Relaxed structures from a DFT study of one Kr atom in amorphous Si4O5N2

They can include metastable forms, forms that only their symmetry keeps from distorting, and reference structures, such as a clean host or a free molecule. Many lattices were held, and may come from another functional. Learned potentials proposed many of the starting structures, and made any amorphous part.

A cell of the film with one added Kr (1 Kr, 20 N, 50 O and 40 Si atoms), relaxed in r2SCAN+rVV10:
111
Lattice="11.4349 -0.0912 0.0639 -0.0918 11.4043 0.1485 0.0654 0.1486 11.1513" pbc="T T T"
O 7.451 5.489 0.298
Si 4.666 2.615 0.385
Si 1.981 7.771 0.405
Si 1.468 10.517 0.369
O 6.224 3.077 0.595
O 0.45 7.328 0.607
Si 7.672 2.355 0.748
N 3.495 3.804 0.911
O 9.165 7.457 0.869
N 2.968 6.514 1.018
N 7.196 0.734 1.11
O 11.011 2.269 1.092
N 2.44 9.313 1.073
O 7.684 9.542 1.232
N 9.736 11.224 1.174
N 4.311 1.181 1.282
O 10.22 5.161 1.281
N 5.621 7.304 1.32
O 0.975 0.083 1.361
Si 10.542 6.765 1.385
Si 5.69 0.283 1.805
Si 11.042 0.786 1.781
Si 6.47 8.705 1.917
Si 8.202 10.95 1.851
O 8.474 3.076 1.963
N 5.276 9.974 1.964
Si 4.187 6.824 2.196
Si 3.62 9.632 2.338
Si 9.266 4.412 2.371
Si 3.281 4.057 2.644
Si 3.378 1.213 2.758
O 8.117 5.454 2.871
O 1.707 4.372 3.019
O 10.846 7.129 2.964
O 3.716 8.144 3.039
O 1.827 1.569 3.057
N 4.323 5.375 3.151
O 7.291 8.112 3.226
O 3.202 10.969 3.205
O 5.759 0.744 3.403
O 10.823 0.926 3.379
O 3.871 2.706 3.361
O 10.369 4.044 3.502
O 7.993 11.041 3.527
Si 7.758 6.695 3.843
Si 0.435 4.248 4.04
Si 0.7 1.431 4.188
Si 7.051 0.493 4.378
Si 10.779 6.885 4.546
Si 5.212 5.237 4.627
O 7.748 1.944 4.745
O 6.45 6.287 4.731
O 0.585 2.876 4.912
O 5.897 3.793 4.924
N 9.108 6.68 4.914
N 0.348 5.625 5.054
O 1.06 0.299 5.248
O -0.024 8.192 5.358
Si 7.164 3.136 5.689
O 4.191 5.58 5.838
Kr 3.846 9.091 5.777
N 6.279 11.316 6.035
O 8.218 4.315 6.092
Si 8.717 5.833 6.333
Si 0.444 5.6 6.749
Si 0.381 8.395 6.93
Si 0.72 11.184 6.885
O 1.308 9.691 7.038
O 6.684 2.406 7.066
Si 5.828 1.024 7.191
O 10.239 5.762 7.17
O 8.274 9.998 7.277
Si 6.689 10.198 7.331
O 10.579 11.08 7.312
Si 4.444 5.602 7.438
O 4.309 1.537 7.54
N 8.209 6.905 7.517
N 1.099 6.964 7.537
O 0.969 4.332 7.561
O 6.117 8.707 7.635
O 1.559 0.684 7.79
O 5.941 5.992 7.822
O 4.053 4.136 7.965
N 10.429 8.488 7.954
O 3.623 6.816 8.094
Si 9.649 9.994 8.074
Si 6.765 7.329 8.267
Si 9.701 6.985 8.362
O 6.161 11.295 8.455
Si 3.826 2.679 8.615
Si 2.211 6.856 8.853
N 2.201 2.658 9.221
Si 1.268 4.069 9.167
Si 1.413 1.154 9.32
O 9.348 10.396 9.633
N 2.156 5.391 9.816
N 9.819 6.335 9.82
O 4.725 2.505 9.94
O 11.265 3.727 9.934
O 2.215 8.069 9.921
N 11.202 1.062 9.972
N 7.056 7.47 9.953
O 2.338 0.164 10.232
O 4.877 5.694 10.522
O 8.889 2.537 10.697
Si 10.533 2.503 10.688
Si 8.546 6.755 10.748
Si 10.386 10.983 10.72
O 0.203 10.028 10.792
Si 3.353 5.364 11.091
Si 6.164 6.518 11.092

A cell of the film with one added Kr (1 Kr, 20 N, 50 O and 40 Si atoms), relaxed in r2SCAN+rVV10:
111
Lattice="11.4349 -0.0912 0.0639 -0.0918 11.4043 0.1485 0.0654 0.1486 11.1513" pbc="T T T"
O 7.444 5.531 0.283
Si 4.662 2.623 0.393
Si 1.966 7.771 0.43
Si 1.446 10.513 0.482
O 6.222 3.091 0.587
O 0.438 7.319 0.61
Si 7.667 2.361 0.738
N 3.502 3.819 0.916
O 9.157 7.48 0.865
N 2.968 6.527 1.038
N 7.172 0.739 1.073
O 11.016 2.226 1.137
N 2.416 9.293 1.159
O 7.644 9.549 1.196
N 9.715 11.224 1.159
N 4.299 1.195 1.3
O 10.188 5.161 1.259
N 5.609 7.329 1.331
Si 10.523 6.762 1.371
O 0.805 11.374 1.667
Si 5.679 0.302 1.814
Si 8.175 10.953 1.808
Si 11.002 0.751 1.851
Si 6.457 8.721 1.936
O 8.458 3.079 1.965
N 5.27 9.992 2.043
Si 4.182 6.846 2.225
Si 9.249 4.419 2.365
Si 3.615 9.637 2.42
Si 3.279 4.075 2.649
Si 3.368 1.235 2.777
O 8.106 5.463 2.875
O 10.835 7.113 2.948
O 1.809 1.596 3.033
O 1.701 4.395 3.002
O 3.739 8.15 3.129
N 4.32 5.389 3.16
O 7.315 8.135 3.221
O 3.205 10.995 3.266
O 5.784 0.822 3.386
O 3.855 2.726 3.384
O 10.822 0.905 3.459
O 10.363 4.053 3.485
O 7.998 11.067 3.484
Si 7.761 6.714 3.841
Si 0.429 4.262 4.021
Si 0.727 1.451 4.214
Si 7.081 0.539 4.338
Si 10.782 6.886 4.53
Si 5.217 5.261 4.628
O 7.792 1.982 4.714
O 6.446 6.323 4.725
O 0.59 2.906 4.907
O 5.924 3.822 4.895
N 9.113 6.706 4.908
N 0.342 5.625 5.046
O 1.217 0.413 5.322
O 0.002 8.191 5.317
Si 7.202 3.178 5.651
O 4.2 5.59 5.846
N 6.308 11.341 5.978
O 8.241 4.359 6.077
Si 8.739 5.873 6.335
Si 0.454 5.593 6.74
Si 0.464 8.386 6.872
O 1.464 9.637 6.88
Si 0.883 11.148 6.901
O 6.729 2.453 7.026
Si 5.909 1.058 7.156
O 10.258 5.785 7.169
O 8.395 10.034 7.178
Si 6.808 10.244 7.248
O 10.731 11.071 7.291
Si 4.469 5.629 7.445
O 4.386 1.534 7.545
N 1.144 6.947 7.507
N 8.252 6.959 7.515
O 6.19 8.763 7.529
O 0.946 4.324 7.57
O 5.969 6.048 7.788
N 10.527 8.507 7.925
O 1.712 0.457 7.955
O 4.105 4.15 7.974
Si 9.747 10.014 8.025
O 3.649 6.841 8.114
Si 6.793 7.386 8.234
Si 9.752 7.027 8.352
O 6.382 11.373 8.389
Si 3.86 2.682 8.6
Si 2.222 6.853 8.855
N 2.215 2.643 9.158
Si 1.284 4.059 9.168
Si 1.457 1.136 9.39
O 9.405 10.403 9.582
N 2.177 5.383 9.81
N 9.835 6.386 9.818
N 7.055 7.505 9.93
O 2.169 8.051 9.939
N 11.224 1.07 9.98
O 4.715 2.496 9.951
O 11.308 3.722 9.994
Kr 4.642 9.804 10.006
O 2.335 0.272 10.458
O 4.875 5.729 10.522
O 8.911 2.543 10.711
Si 10.557 2.495 10.726
Si 8.543 6.793 10.729
Si 10.405 10.99 10.71
O 0.229 10.046 10.807
Si 3.361 5.382 11.1
Si 6.158 6.563 11.084

A cell of the film with one added Kr (1 Kr, 20 N, 50 O and 40 Si atoms), relaxed in r2SCAN+rVV10:
111
Lattice="11.4349 -0.0912 0.0639 -0.0918 11.4043 0.1485 0.0654 0.1486 11.1513" pbc="T T T"
O 7.401 5.494 0.312
Si 4.637 2.598 0.397
Si 1.948 7.747 0.433
Si 1.456 10.485 0.448
O 6.2 3.052 0.6
O 0.416 7.294 0.617
Si 7.646 2.331 0.774
N 3.47 3.789 0.927
O 9.139 7.437 0.878
N 7.165 0.71 1.119
N 2.932 6.498 1.057
N 2.422 9.27 1.134
O 10.985 2.208 1.196
O 7.64 9.52 1.229
N 9.711 11.174 1.213
N 4.28 1.167 1.3
O 10.177 5.127 1.295
N 5.572 7.3 1.342
Si 10.508 6.729 1.395
O 0.837 11.393 1.615
Si 5.657 0.268 1.817
Si 11.009 0.715 1.868
Si 6.432 8.692 1.934
Si 8.164 10.92 1.862
O 8.425 3.055 2.001
N 5.244 9.961 1.998
Si 4.146 6.821 2.239
Si 9.227 4.389 2.397
Si 3.598 9.61 2.405
Si 3.242 4.042 2.659
Si 3.355 1.2 2.784
O 8.081 5.439 2.885
O 1.665 4.357 3.024
O 10.819 7.083 2.974
O 1.798 1.553 3.062
O 3.713 8.133 3.135
N 4.274 5.365 3.168
O 7.271 8.104 3.231
O 3.186 10.956 3.26
O 5.725 0.747 3.41
O 3.833 2.696 3.381
O 10.819 0.841 3.474
O 10.329 4.016 3.526
O 7.953 11.026 3.538
Si 7.721 6.684 3.849
Si 0.4 4.222 4.053
Si 0.712 1.402 4.234
Si 7.013 0.484 4.384
Si 5.163 5.238 4.636
Si 10.744 6.851 4.558
O 6.402 6.286 4.725
O 7.696 1.942 4.752
O 0.574 2.858 4.927
O 5.823 3.78 4.902
N 9.069 6.677 4.922
N 0.305 5.588 5.079
O 1.172 0.333 5.323
O 11.387 8.064 5.422
Si 7.086 3.139 5.676
O 4.156 5.585 5.855
N 6.234 11.29 6.032
O 8.091 4.363 6.07
Si 8.66 5.845 6.341
Si 0.395 5.557 6.776
Si 0.395 8.349 6.92
Si 0.807 11.091 6.905
O 6.594 2.406 7.046
O 1.411 9.59 6.953
Si 5.778 1.002 7.189
O 10.185 5.732 7.178
O 8.264 9.998 7.311
Si 6.67 10.186 7.33
O 10.65 10.945 7.251
Kr 9.747 2.314 7.472
Si 4.413 5.6 7.453
N 8.179 6.926 7.529
O 4.26 1.508 7.553
O 0.905 4.299 7.612
N 1.071 6.911 7.554
O 6.066 8.699 7.596
O 5.912 5.987 7.837
O 1.577 0.503 7.922
O 4.023 4.125 7.972
N 10.445 8.448 7.962
O 3.595 6.818 8.107
Si 9.666 9.953 8.069
Si 6.724 7.336 8.271
Si 9.678 6.964 8.372
O 6.14 11.287 8.453
Si 3.797 2.666 8.619
Si 2.185 6.832 8.872
N 2.171 2.622 9.212
Si 1.244 4.04 9.21
Si 1.42 1.108 9.398
O 9.387 10.388 9.625
N 2.14 5.368 9.836
N 9.77 6.306 9.829
O 2.187 8.042 9.948
O 4.689 2.495 9.95
N 7.012 7.478 9.961
N 11.218 1.037 10.062
O 11.283 3.703 10.057
O 2.349 0.182 10.37
O 4.838 5.698 10.537
O 8.895 2.508 10.756
Si 10.54 2.469 10.784
Si 8.504 6.747 10.757
O 0.213 10.002 10.825
Si 10.391 10.952 10.759
Si 3.326 5.355 11.119
Si 6.119 6.528 11.106
